Relaxed point defects in Hf4InN (P2/m)

Each is one defect in a periodic cell, named by the atoms that it adds and removes. Nearby atoms may have rearranged, and its site needn't be the most stable one. Unless it was free, the lattice is the bulk crystal's, which may come from another functional.

Cr in place of one Hf atom (CrHf47In12N12, net moment 1.9 μB), relaxed in PBEsol:
72
Lattice="10.7607 0 0.0236 -16.141 -9.5912 -0.0355 -19.6172 -19.1825 -12.8069" pbc="T T T"
Hf -33.149 -27.191 -12.773
Hf -17.008 -20.765 -12.738
N -10.506 -19.182 -11.586
N -26.746 -25.589 -11.54
N -21.384 -25.582 -11.518
N -21.366 -22.367 -11.528
N -16.004 -22.374 -11.506
N -16.017 -19.182 -11.502
Hf -20.323 -20.758 -10.369
Hf -25.744 -23.976 -10.326
Hf -20.364 -23.98 -10.314
Hf -15.003 -20.779 -10.286
Hf -15.003 -17.586 -10.286
Hf -9.562 -17.607 -10.346
Hf -12.232 -19.182 -10.178
Hf -23.025 -22.355 -10.145
Hf -17.645 -22.392 -10.086
Hf -17.644 -19.182 -10.064
Hf -12.264 -16.01 -10.122
Hf -6.884 -15.973 -10.063
In -22.267 -20.767 -7.722
In -16.892 -20.785 -7.657
Hf -19.645 -19.182 -7.73
Hf -14.261 -19.182 -7.734
In -16.892 -17.58 -7.657
In -11.507 -17.598 -7.699
Hf -14.271 -15.975 -7.718
Hf -8.889 -15.997 -7.697
In -11.512 -14.406 -7.669
In -6.132 -14.367 -7.657
Hf -8.891 -12.799 -7.706
Hf -3.509 -12.777 -7.685
In -18.866 -14.406 -5.162
In -8.105 -11.194 -5.161
In -8.105 -7.989 -5.161
Hf -21.489 -15.997 -5.134
Hf -16.107 -15.975 -5.113
In -13.485 -14.367 -5.15
Hf -16.109 -12.777 -5.122
Hf -10.727 -12.799 -5.101
In -13.491 -11.175 -5.12
Hf -10.736 -9.591 -5.085
Hf -5.353 -9.591 -5.089
In -2.73 -8.007 -5.096
Hf -18.113 -12.801 -2.756
Hf -7.353 -9.591 -2.755
Hf -12.733 -12.764 -2.697
Hf -7.352 -6.382 -2.732
Hf -1.973 -6.419 -2.673
Hf -12.766 -9.591 -2.641
Hf -15.436 -11.167 -2.473
Hf -9.995 -11.187 -2.533
Hf -9.995 -7.995 -2.533
Hf -4.634 -4.794 -2.505
Hf 0.747 -4.797 -2.493
Hf -4.675 -8.015 -2.449
N -8.98 -9.591 -1.317
N -8.994 -6.4 -1.313
N -3.632 -6.407 -1.29
N -3.614 -3.192 -1.301
N 1.749 -3.185 -1.278
N -14.492 -9.591 -1.233
Hf -7.989 -8.009 -0.081
Hf -10.761 -6.42 -0.024
Hf -5.38 -6.368 -0.012
Hf -8.071 -4.796 -0.018
Hf -2.69 -4.796 -0.006
Hf 0 -3.223 0
Hf 5.38 -3.171 0.012
Hf 8.152 -1.583 -0.046
Cr 0 0 0
Hf 5.38 0 0.012

Cr in place of one In atom (CrHf48In11N12, net moment 2.8 μB), relaxed in PBEsol:
72
Lattice="10.7607 0 0.0236 -16.141 -9.5912 -0.0355 -19.6172 -19.1825 -12.8069" pbc="T T T"
Hf -24.992 -25.575 -12.81
Hf -19.612 -19.181 -12.798
N -26.762 -25.578 -11.525
N -21.382 -25.573 -11.519
N -21.381 -22.374 -11.516
N -16.001 -22.382 -11.505
N -16.001 -19.182 -11.507
N -10.621 -19.177 -11.49
Hf -25.771 -23.981 -10.313
Hf -20.389 -23.975 -10.306
Hf -20.39 -20.775 -10.301
Hf -15.009 -20.78 -10.294
Hf -15.019 -17.582 -10.286
Hf -9.636 -17.582 -10.268
Hf -23.044 -22.374 -10.118
Hf -17.664 -22.382 -10.107
Hf -17.66 -19.178 -10.099
Hf -12.295 -19.178 -10.101
Hf -12.295 -15.986 -10.101
Hf -6.899 -15.986 -10.075
In -22.272 -20.761 -7.692
In -16.895 -20.794 -7.682
Hf -14.294 -19.18 -7.717
Hf -19.636 -19.142 -7.67
In -11.532 -17.582 -7.675
Hf -14.294 -15.984 -7.717
In -11.511 -14.403 -7.669
In -6.134 -14.37 -7.659
Hf -8.89 -12.795 -7.688
Hf -3.509 -12.778 -7.676
In -16.961 -17.582 -7.605
Hf -8.875 -16.022 -7.646
In -18.836 -14.453 -5.16
In -13.461 -14.397 -5.161
Hf -21.418 -16.03 -5.123
Hf -16.119 -15.988 -5.128
Hf -16.072 -12.772 -5.117
Hf -10.691 -12.801 -5.106
In -8.081 -11.176 -5.149
In -13.456 -11.119 -5.148
Hf -10.739 -9.585 -5.116
Hf -5.277 -9.543 -5.087
In -8.096 -7.991 -5.149
Cr -2.72 -7.99 -5.064
Hf -18.097 -12.78 -2.748
Hf -12.717 -12.793 -2.736
Hf -12.714 -9.564 -2.747
Hf -7.329 -9.587 -2.715
Hf -7.329 -6.395 -2.715
Hf -1.954 -6.417 -2.723
Hf -15.366 -11.19 -2.537
Hf -9.992 -11.186 -2.532
Hf -9.999 -7.991 -2.542
Hf -4.588 -7.991 -2.515
Hf -4.606 -4.791 -2.514
Hf 0.768 -4.795 -2.509
N -14.373 -9.59 -1.332
N -8.989 -9.585 -1.321
N -8.99 -6.396 -1.321
N -3.612 -6.391 -1.309
N -3.61 -3.192 -1.306
N 1.771 -3.198 -1.294
Hf -10.76 -9.588 -0.032
Hf -8.068 -7.991 -0.019
Hf -2.689 -7.991 -0.012
Hf 0.001 -6.394 -0.008
Hf -8.069 -4.795 -0.02
Hf -2.685 -4.794 -0.013
Hf -5.377 -3.195 -0.012
Hf 0.003 -3.196 0
Hf 2.696 -1.596 -0.001
Hf 8.072 -1.595 0.016

Cr in place of one N atom (CrHf48In12N11), relaxed in PBEsol:
72
Lattice="10.7607 0 0.0236 -16.141 -9.5912 -0.0355 -19.6172 -19.1825 -12.8069" pbc="T T T"
Hf -22.334 -27.171 -12.785
Hf -30.39 -25.613 -12.802
Hf -24.996 -25.515 -12.752
Hf -27.684 -23.976 -12.8
Hf -22.304 -23.981 -12.788
Hf -14.249 -22.344 -12.766
Hf -16.954 -20.785 -12.773
Hf -14.22 -19.182 -12.789
Hf -19.615 -22.442 -12.74
N -26.776 -25.571 -11.498
N -21.4 -25.583 -11.49
N -21.396 -22.386 -11.486
N -16.019 -22.373 -11.478
N -16.011 -19.182 -11.513
N -10.589 -19.182 -11.498
Hf -25.788 -23.967 -10.285
Hf -20.407 -23.989 -10.273
Hf -20.397 -20.779 -10.299
Hf -15.025 -20.773 -10.28
Hf -15.025 -17.592 -10.28
Hf -9.636 -17.586 -10.276
Hf -23.064 -22.374 -10.106
Hf -17.681 -22.376 -10.086
Hf -17.675 -19.182 -10.098
Hf -12.286 -19.182 -10.107
Hf -12.304 -15.991 -10.083
Hf -6.92 -15.989 -10.063
In -22.271 -20.784 -7.697
In -16.897 -20.778 -7.68
Hf -19.667 -19.182 -7.71
Hf -14.239 -19.182 -7.713
In -16.897 -17.587 -7.68
In -11.51 -17.581 -7.673
Hf -14.274 -15.979 -7.679
Hf -8.901 -15.987 -7.676
In -11.526 -14.375 -7.659
Hf -8.893 -12.795 -7.667
Hf -3.521 -12.787 -7.664
In -6.146 -14.399 -7.647
Hf -21.488 -15.935 -5.158
Hf -10.652 -9.591 -5.185
Hf -16.121 -16.022 -5.088
In -18.873 -14.416 -5.143
In -13.493 -14.358 -5.131
Hf -16.107 -12.839 -5.146
Hf -10.741 -12.752 -5.076
In -8.056 -11.213 -5.14
In -13.495 -11.147 -5.118
Hf -5.342 -9.591 -5.101
In -8.056 -7.969 -5.14
In -2.734 -8.035 -5.094
Hf -12.208 -9.591 -2.796
Hf -18.115 -12.86 -2.734
Hf -12.761 -12.7 -2.673
Hf -7.301 -9.591 -2.712
Hf -7.354 -6.323 -2.71
Hf -15.63 -11.453 -2.568
Hf -2.001 -6.483 -2.649
Hf -9.868 -11.194 -2.536
Hf -9.868 -7.989 -2.536
Hf -4.869 -7.73 -2.544
Hf 0.734 -4.864 -2.486
Hf -4.646 -4.727 -2.497
Cr -3.55 -9.591 -2.08
N -8.937 -9.591 -1.296
N -8.991 -6.393 -1.278
N -3.668 -6.338 -1.278
N 1.713 -3.254 -1.266
N -3.611 -3.199 -1.266
Hf -5.365 -9.591 -0.081
Hf -8.021 -7.987 -0.019
Hf -2.64 -1.604 -0.007
